Relaxed crystal structures

Mn2VS3 (P63/mcm), relaxed in r2SCAN:
{"group": "P6_3/mcm", "cell": {"a": 6.21, "c": 5.994}, "sites": [["V", "2b", 0, 0, 0], ["Mn", "4d", "1/3", "2/3", 0], ["S", "6g", 0.3298, 0, 0.25]]}

CuFeVS4 (P-42c), relaxed in r2SCAN:
{"group": "P-42c", "cell": {"a": 5.406, "c": 10.726}, "sites": [["V", "2a", 0, 0, 0.25], ["Fe", "2b", 0.5, 0, 0.25], ["Cu", "2e", 0, 0, 0], ["S", "8n", 0.235, 0.234, 0.1326]]}

CuMnVS4 (P-42c), relaxed in r2SCAN:
{"group": "P-42c", "cell": {"a": 5.748, "c": 10.68}, "sites": [["V", "2a", 0, 0, 0.25], ["Mn", "2b", 0.5, 0, 0.25], ["Cu", "2e", 0, 0, 0], ["S", "8n", 0.2209, 0.2188, 0.1335]]}

K2FeVS4 (P4222), relaxed in r2SCAN:
{"group": "P4_222", "cell": {"a": 5.558, "c": 12.623}, "sites": [["Fe", "2a", 0, 0, 0], ["V", "2d", 0.5, 0, 0], ["K", "4o", 0.2589, 0.2589, 0.75], ["S", "8p", 0.2594, 0.2213, 0.0994]]}

Tl2FeVS4 (P4222), relaxed in HSE06:
{"group": "P4_222", "cell": {"a": 5.628, "c": 12.931}, "sites": [["Fe", "2a", 0, 0, 0], ["V", "2d", 0.5, 0, 0], ["Tl", "4o", 0.2574, 0.2574, 0.75], ["S", "8p", 0.2583, 0.2163, 0.098]]}

Tl2FeVS4 (P4222), relaxed in r2SCAN:
{"group": "P4_222", "cell": {"a": 5.514, "c": 12.892}, "sites": [["Fe", "2a", 0, 0, 0], ["V", "2d", 0.5, 0, 0], ["Tl", "4o", 0.2568, 0.2568, 0.75], ["S", "8p", 0.2593, 0.2245, 0.0972]]}

K2FeVS4 (P4222), relaxed in HSE06:
{"group": "P4_222", "cell": {"a": 5.659, "c": 12.705}, "sites": [["Fe", "2a", 0, 0, 0], ["V", "2d", 0.5, 0, 0], ["K", "4o", 0.2603, 0.2603, 0.75], ["S", "8p", 0.2579, 0.2145, 0.0996]]}
